Relaxed point defects in Hf3GeO8 (P-1)

Each is one defect in a periodic cell, named by the atoms that it adds and removes. Nearby atoms may have rearranged, and its site needn't be the most stable one. Unless it was free, the lattice is the bulk crystal's, which may come from another functional.

One interstitial Cu atom (CuGe8Hf24O64, charge +1), loosely relaxed in r2SCAN:
97
Lattice="1.3063 -10.602 0.0047 -9.3822 -5.591 0.1503 0.9479 -5.1179 -9.9292" pbc="T T T"
Hf -3.73 -17.457 -9.667
Hf -4.382 -12.164 -9.66
Hf 0.604 -12.077 -9.745
Hf 0.004 -6.735 -9.725
O -0.239 -13.904 -8.96
O -5.781 -8.765 -8.955
O -0.768 -8.585 -8.996
O -5.123 -14.017 -8.921
O -7.328 -18.682 -8.571
O -2.483 -15.746 -8.631
O -8.17 -10.651 -8.563
O -3.106 -10.451 -8.637
O -7.479 -15.917 -8.486
O -2.839 -12.996 -8.418
O -3.497 -7.702 -8.437
O -7.819 -13.163 -8.35
O -5.567 -11.397 -8.253
O -0.542 -11.273 -8.33
O -1.222 -5.981 -8.344
O -4.906 -16.642 -8.239
Hf 0.911 -14.765 -7.584
Cu -5.782 -18.927 -7.453
Hf -3.994 -14.824 -7.493
Hf -4.645 -9.627 -7.492
Hf 0.26 -9.443 -7.544
Ge -2.058 -11.586 -7.282
Ge -2.737 -6.267 -7.285
Ge -7.103 -11.694 -7.213
Ge -6.401 -16.69 -7.089
O -0.696 -15.321 -6.381
O -6.433 -10.028 -6.397
O -1.358 -10.014 -6.4
O -5.688 -15.235 -6.305
O 0.783 -5.584 -6.253
O -2.933 -16.346 -6.193
O -3.573 -11.051 -6.195
O 1.46 -10.822 -6.197
O -1.865 -7.345 -6.051
O 1.42 -13.604 -6.046
O -1.169 -12.636 -6.038
O 0.731 -8.285 -6.03
O -3.577 -13.739 -5.923
O -6.211 -12.671 -5.92
O -4.283 -8.477 -5.935
O -5.564 -17.904 -5.828
Hf -1.906 -14.38 -4.975
Hf -2.586 -9.097 -4.987
Hf -6.986 -14.431 -4.866
Hf 0.451 -12.078 -4.851
Hf -0.237 -6.762 -4.876
Hf -7.642 -9.227 -4.834
Hf -4.538 -12.214 -4.744
Hf -5.148 -6.904 -4.725
O -7.927 -12.935 -3.751
O -2.859 -12.848 -3.799
O -0.95 -8.521 -3.833
O -3.497 -7.557 -3.799
O -1.583 -3.214 -3.793
O -5.303 -13.947 -3.705
O -5.967 -8.661 -3.714
O -8.565 -7.683 -3.742
O -3.579 -10.269 -3.576
O -4.207 -4.956 -3.579
O -7.921 -15.672 -3.485
O -0.778 -11.143 -3.471
O -5.812 -11.284 -3.368
O -8.585 -10.371 -3.447
O -6.419 -5.996 -3.37
O -1.422 -5.835 -3.44
Ge -0.069 -9.587 -2.606
Ge -4.404 -15.036 -2.492
Ge -5.084 -9.74 -2.49
Ge -0.712 -4.281 -2.54
Hf -2.392 -11.709 -2.28
Hf -3.051 -6.394 -2.283
Hf -7.435 -11.848 -2.19
Hf -8.056 -6.551 -2.226
O -1.554 -9.912 -1.512
O 0.657 -8.216 -1.483
O -2.207 -4.612 -1.483
O -5.9 -15.366 -1.444
O -6.572 -10.067 -1.397
O 0.031 -2.91 -1.391
O -3.689 -13.634 -1.319
O -4.363 -8.345 -1.332
O 1.044 -10.763 -1.223
O 0.377 -5.46 -1.171
O -3.993 -10.906 -1.147
O -4.638 -5.581 -1.146
O -2.046 -7.316 -0.853
O -1.358 -12.6 -0.844
O -7.052 -7.443 -0.76
O -6.413 -12.762 -0.747
Hf -7.206 -14.672 -0.136
Hf -2.799 -9.188 -0.145
Hf -3.431 -3.849 -0.125
Hf -7.787 -9.307 -0.026

One interstitial Cu atom (CuGe8Hf24O64, charge +3), loosely relaxed in r2SCAN:
97
Lattice="1.3063 -10.602 0.0047 -9.3822 -5.591 0.1503 0.9479 -5.1179 -9.9292" pbc="T T T"
Hf 0.615 -12.028 -9.759
Hf -0.081 -6.809 -9.83
Hf -3.702 -17.444 -9.687
Hf -4.358 -12.173 -9.667
O -0.044 -13.881 -8.977
O -0.773 -8.62 -9.025
O -5.132 -13.969 -8.895
O -5.772 -8.7 -8.929
O -3.084 -10.481 -8.664
O -2.416 -15.748 -8.635
O -7.525 -15.711 -8.488
O -7.827 -12.933 -8.457
O -3.467 -7.737 -8.476
O -7.053 -18.202 -8.366
O -4.923 -16.591 -8.36
O -2.785 -13.028 -8.447
O -8.038 -10.143 -8.367
O -1.197 -5.994 -8.377
O -5.58 -11.343 -8.282
O -0.544 -11.294 -8.345
Hf -4.575 -9.616 -7.564
Hf -3.99 -14.859 -7.517
Hf 0.19 -9.467 -7.519
Hf 0.763 -14.838 -7.445
Cu -7.313 -8.766 -7.369
Ge -6.45 -16.711 -7.265
Ge -2.041 -11.658 -7.283
Ge -2.739 -6.367 -7.312
Ge -7.073 -11.763 -7.221
O -6.409 -10.005 -6.37
O -2.943 -16.423 -6.272
O -5.649 -15.368 -6.304
O -1.33 -10.135 -6.331
O 0.813 -5.642 -6.306
O -1.991 -4.892 -6.26
O -5.56 -18.047 -6.152
O -3.571 -11.086 -6.233
O 1.47 -10.862 -6.228
O -1.109 -12.756 -6.11
O 0.786 -8.308 -6.061
O -1.819 -7.466 -6.14
O 1.46 -13.677 -6.006
O -6.172 -12.719 -5.963
O -4.281 -8.511 -5.973
O -3.563 -13.783 -5.937
Hf -2.596 -9.131 -5.014
Hf -6.956 -14.504 -4.889
Hf -1.907 -14.404 -4.949
Hf 0.461 -12.099 -4.885
Hf -0.233 -6.799 -4.909
Hf -4.529 -12.235 -4.769
Hf -5.171 -6.919 -4.8
Hf -7.621 -9.265 -4.699
O -3.517 -7.545 -3.882
O -7.926 -12.964 -3.778
O -2.833 -12.847 -3.84
O -0.967 -8.527 -3.846
O -8.525 -7.675 -3.775
O -1.567 -3.233 -3.801
O -5.299 -13.926 -3.719
O -5.95 -8.616 -3.709
O -3.566 -10.28 -3.586
O -4.201 -4.991 -3.6
O -5.859 -11.205 -3.485
O -0.727 -11.157 -3.465
O -6.46 -5.964 -3.47
O -1.411 -5.878 -3.456
O -7.9 -15.656 -3.419
O -8.601 -10.411 -3.441
Ge -0.068 -9.55 -2.632
Ge -0.726 -4.319 -2.55
Ge -4.381 -15.041 -2.544
Ge -5.051 -9.735 -2.495
Hf -2.38 -11.706 -2.325
Hf -3.045 -6.456 -2.311
Hf -7.415 -11.854 -2.238
Hf -8.036 -6.554 -2.223
O -1.471 -9.954 -1.483
O -2.193 -4.673 -1.499
O -5.829 -15.407 -1.448
O -3.678 -13.668 -1.365
O -6.533 -10.081 -1.416
O -4.278 -8.356 -1.354
O 0.69 -8.211 -1.448
O 0.034 -2.923 -1.431
O -3.953 -10.898 -1.167
O -4.612 -5.619 -1.176
O 0.419 -5.473 -1.187
O 1.19 -10.79 -1.047
O -6.322 -12.777 -0.859
O -1.391 -12.67 -0.907
O -1.985 -7.336 -0.865
O -6.965 -7.472 -0.837
Hf -7.085 -14.603 -0.226
Hf -3.443 -3.913 -0.182
Hf -7.751 -9.274 -0.068
Hf -2.723 -9.187 -0.137

One interstitial Cu atom (CuGe8Hf24O64, charge -1), loosely relaxed in r2SCAN:
97
Lattice="1.3063 -10.602 0.0047 -9.3822 -5.591 0.1503 0.9479 -5.1179 -9.9292" pbc="T T T"
Hf -3.704 -17.458 -9.675
Hf -4.374 -12.171 -9.675
Hf 0.626 -12.039 -9.723
Hf 0.017 -6.743 -9.73
O -5.74 -8.771 -8.973
O -0.815 -8.547 -8.991
O -5.149 -13.987 -8.903
O -0.28 -13.868 -8.907
O -7.358 -18.808 -8.686
O -3.119 -10.454 -8.67
O -7.706 -15.811 -8.647
O -2.418 -15.723 -8.618
O -8.134 -10.675 -8.572
O -4.832 -16.575 -8.385
O -7.813 -13.149 -8.371
O -2.851 -12.993 -8.426
O -3.472 -7.69 -8.446
O -1.19 -5.958 -8.352
O -5.564 -11.389 -8.286
O -0.568 -11.284 -8.313
Hf 0.959 -14.741 -7.615
Cu -5.721 -19.043 -7.488
Hf -4.053 -14.883 -7.503
Hf -4.619 -9.641 -7.488
Hf 0.221 -9.427 -7.544
Ge -2.079 -11.605 -7.289
Ge -2.716 -6.246 -7.293
Ge -7.087 -11.714 -7.234
Ge -6.496 -16.849 -7.1
O -1.466 -9.972 -6.46
O -0.655 -15.314 -6.38
O -6.367 -10.098 -6.372
O -5.71 -15.321 -6.303
O 0.813 -5.535 -6.268
O -2.911 -16.372 -6.195
O -3.609 -11.131 -6.234
O 1.432 -13.573 -6.064
O 0.718 -8.169 -6.1
O -6.201 -12.724 -5.964
O -1.18 -12.628 -6.029
O 1.252 -10.616 -6.035
O -1.85 -7.314 -6.043
O -3.57 -13.795 -5.926
O -4.218 -8.511 -5.925
O -6.728 -7.516 -5.701
Hf -1.892 -14.401 -4.992
Hf -2.545 -9.09 -4.962
Hf -7.037 -14.481 -4.94
Hf 0.464 -12.088 -4.875
Hf -7.582 -9.215 -4.863
Hf -0.208 -6.71 -4.897
Hf -4.546 -12.272 -4.767
Hf -5.119 -6.954 -4.721
O -0.897 -8.511 -3.851
O -5.307 -14.001 -3.751
O -7.906 -12.931 -3.8
O -2.847 -12.857 -3.82
O -3.46 -7.593 -3.761
O -1.587 -3.226 -3.776
O -8.558 -7.683 -3.744
O -3.539 -10.287 -3.579
O -5.921 -8.722 -3.646
O -4.174 -4.963 -3.582
O -0.749 -11.126 -3.487
O -8.575 -10.381 -3.48
O -1.432 -5.833 -3.461
O -7.849 -15.633 -3.403
O -5.761 -11.342 -3.35
O -6.375 -6.038 -3.36
Ge -0.035 -9.574 -2.609
Ge -0.689 -4.306 -2.552
Ge -4.387 -15.053 -2.525
Ge -5.052 -9.794 -2.456
Hf -2.365 -11.708 -2.314
Hf -3.028 -6.397 -2.276
Hf -7.422 -11.893 -2.209
Hf -8.031 -6.551 -2.241
O -1.523 -9.905 -1.513
O 0.697 -8.21 -1.523
O -2.183 -4.619 -1.473
O -5.846 -15.395 -1.442
O -3.653 -13.656 -1.374
O -6.554 -10.124 -1.376
O 0.036 -2.931 -1.39
O -4.348 -8.366 -1.295
O 0.366 -5.513 -1.273
O -3.955 -10.912 -1.158
O 1.061 -10.779 -1.216
O -4.612 -5.601 -1.162
O -1.348 -12.591 -0.864
O -2.011 -7.314 -0.856
O -6.376 -12.806 -0.79
O -7.038 -7.457 -0.782
Hf -7.176 -14.685 -0.162
Hf -2.773 -9.182 -0.128
Hf -3.431 -3.852 -0.141
Hf -7.789 -9.326 -0.029

One interstitial Cu atom (CuGe8Hf24O64, atomic moments summing to 0.9 μB), loosely relaxed in r2SCAN:
97
Lattice="1.3063 -10.602 0.0047 -9.3822 -5.591 0.1503 0.9479 -5.1179 -9.9292" pbc="T T T"
Hf -3.717 -17.46 -9.674
Hf -4.373 -12.172 -9.674
Hf 0.62 -12.067 -9.741
Hf 0.017 -6.744 -9.733
O -5.769 -8.766 -8.955
O -0.785 -8.574 -9.001
O -5.133 -14 -8.915
O -0.257 -13.894 -8.939
O -3.107 -10.455 -8.655
O -7.342 -18.763 -8.645
O -7.573 -15.869 -8.555
O -2.439 -15.737 -8.633
O -8.149 -10.669 -8.575
O -7.814 -13.161 -8.364
O -2.84 -12.999 -8.427
O -3.481 -7.701 -8.448
O -1.201 -5.977 -8.353
O -4.862 -16.592 -8.333
O -5.561 -11.396 -8.278
O -0.547 -11.284 -8.327
Hf 0.942 -14.759 -7.605
Cu -5.757 -18.93 -7.456
Hf -4.009 -14.856 -7.512
Hf -4.632 -9.635 -7.496
Hf 0.244 -9.438 -7.549
Ge -2.063 -11.6 -7.291
Ge -2.72 -6.265 -7.293
Ge -7.09 -11.706 -7.23
Ge -6.459 -16.756 -7.121
O -0.668 -15.325 -6.386
O -6.399 -10.065 -6.396
O -1.4 -10.003 -6.43
O -5.696 -15.299 -6.324
O 0.803 -5.57 -6.267
O -2.916 -16.368 -6.203
O -3.586 -11.098 -6.221
O 1.434 -13.591 -6.063
O 1.385 -10.718 -6.127
O 0.726 -8.238 -6.063
O -1.85 -7.338 -6.053
O -6.2 -12.707 -5.951
O -1.169 -12.64 -6.041
O -3.574 -13.779 -5.928
O -4.242 -8.502 -5.934
O -6.788 -7.432 -5.729
Hf -1.894 -14.397 -4.99
Hf -2.56 -9.102 -4.978
Hf -7.004 -14.466 -4.912
Hf 0.467 -12.088 -4.872
Hf -7.597 -9.217 -4.853
Hf -0.216 -6.741 -4.889
Hf -4.537 -12.25 -4.762
Hf -5.128 -6.935 -4.725
O -7.909 -12.94 -3.782
O -2.849 -12.861 -3.816
O -0.92 -8.519 -3.845
O -3.47 -7.585 -3.781
O -1.581 -3.224 -3.791
O -5.302 -13.985 -3.738
O -5.934 -8.7 -3.673
O -8.564 -7.69 -3.74
O -3.553 -10.289 -3.583
O -4.186 -4.968 -3.587
O -7.883 -15.658 -3.452
O -0.759 -11.139 -3.491
O -8.572 -10.379 -3.467
O -1.42 -5.838 -3.456
O -5.781 -11.322 -3.362
O -6.391 -6.023 -3.364
Ge -0.047 -9.585 -2.615
Ge -0.694 -4.297 -2.553
Ge -4.391 -15.05 -2.513
Ge -5.059 -9.777 -2.473
Hf -2.371 -11.716 -2.305
Hf -3.032 -6.401 -2.285
Hf -7.425 -11.877 -2.204
Hf -8.037 -6.556 -2.237
O -1.532 -9.918 -1.519
O 0.682 -8.218 -1.51
O -2.188 -4.62 -1.485
O -5.867 -15.386 -1.445
O -3.667 -13.653 -1.353
O -6.554 -10.105 -1.386
O 0.038 -2.926 -1.392
O -4.35 -8.362 -1.314
O -3.966 -10.917 -1.158
O 1.057 -10.775 -1.226
O -4.616 -5.598 -1.158
O 0.38 -5.486 -1.219
O -1.348 -12.602 -0.859
O -2.021 -7.323 -0.863
O -6.389 -12.792 -0.776
O -7.04 -7.458 -0.777
Hf -7.187 -14.685 -0.152
Hf -2.779 -9.192 -0.147
Hf -3.426 -3.858 -0.141
Hf -7.782 -9.322 -0.031

One interstitial Cu atom (CuGe8Hf24O64, charge +2, atomic moments summing to 1 μB), loosely relaxed in r2SCAN:
97
Lattice="1.3063 -10.602 0.0047 -9.3822 -5.591 0.1503 0.9479 -5.1179 -9.9292" pbc="T T T"
Hf 0.633 -12.012 -9.751
Hf -0.057 -6.768 -9.803
Hf -3.702 -17.451 -9.68
Hf -4.353 -12.177 -9.675
O -0.06 -13.878 -8.986
O -0.767 -8.597 -9.023
O -5.121 -13.989 -8.913
O -5.764 -8.73 -8.934
O -3.079 -10.472 -8.665
O -2.439 -15.744 -8.633
O -7.524 -15.735 -8.502
O -3.464 -7.722 -8.469
O -7.105 -18.237 -8.397
O -7.825 -12.984 -8.43
O -2.787 -13.017 -8.446
O -8.07 -10.283 -8.424
O -1.207 -5.985 -8.373
O -4.923 -16.632 -8.334
O -5.564 -11.37 -8.288
O -0.544 -11.278 -8.347
Hf -4.013 -14.872 -7.509
Hf 0.823 -14.819 -7.486
Hf -4.577 -9.643 -7.536
Hf 0.215 -9.451 -7.532
Cu -7.215 -8.793 -7.418
Ge -2.038 -11.638 -7.286
Ge -2.734 -6.336 -7.304
Ge -6.457 -16.772 -7.249
Ge -7.068 -11.743 -7.216
O -1.34 -10.092 -6.358
O -5.676 -15.375 -6.325
O -6.347 -10.095 -6.328
O 0.817 -5.626 -6.283
O -1.989 -4.837 -6.31
O -2.936 -16.404 -6.245
O -3.561 -11.094 -6.232
O 1.455 -10.867 -6.242
O -5.563 -18.043 -6.082
O -1.13 -12.718 -6.088
O -1.822 -7.424 -6.111
O 1.43 -13.661 -6.008
O -6.178 -12.75 -5.969
O -4.268 -8.505 -5.971
O 0.773 -8.306 -6.05
O -3.574 -13.786 -5.941
Hf -1.91 -14.403 -4.969
Hf -2.582 -9.111 -5.001
Hf -6.952 -14.504 -4.906
Hf 0.462 -12.091 -4.879
Hf -0.219 -6.792 -4.894
Hf -4.54 -12.235 -4.778
Hf -7.621 -9.257 -4.769
Hf -5.187 -6.929 -4.801
O -3.52 -7.541 -3.869
O -7.911 -12.961 -3.774
O -2.847 -12.844 -3.839
O -0.953 -8.525 -3.831
O -8.531 -7.678 -3.775
O -1.577 -3.228 -3.8
O -5.297 -13.943 -3.727
O -5.955 -8.639 -3.717
O -3.56 -10.268 -3.583
O -4.196 -4.973 -3.592
O -7.905 -15.668 -3.455
O -0.741 -11.154 -3.469
O -8.587 -10.396 -3.454
O -6.446 -5.974 -3.451
O -1.409 -5.865 -3.458
O -5.822 -11.245 -3.438
Ge -0.057 -9.571 -2.617
Ge -0.715 -4.306 -2.557
Ge -4.384 -15.042 -2.536
Ge -5.053 -9.739 -2.496
Hf -2.383 -11.707 -2.318
Hf -3.041 -6.445 -2.31
Hf -7.41 -11.853 -2.229
Hf -8.038 -6.556 -2.237
O -5.852 -15.394 -1.451
O -1.491 -9.945 -1.489
O 0.689 -8.204 -1.452
O -2.188 -4.658 -1.497
O -3.673 -13.662 -1.357
O -6.538 -10.076 -1.414
O -4.29 -8.359 -1.351
O 0.037 -2.91 -1.425
O -3.958 -10.904 -1.161
O -4.615 -5.613 -1.174
O 0.414 -5.46 -1.197
O 1.134 -10.773 -1.136
O -1.37 -12.648 -0.897
O -1.992 -7.326 -0.863
O -6.333 -12.779 -0.837
O -6.983 -7.46 -0.825
Hf -7.117 -14.614 -0.208
Hf -3.429 -3.892 -0.17
Hf -7.76 -9.28 -0.063
Hf -2.727 -9.179 -0.135
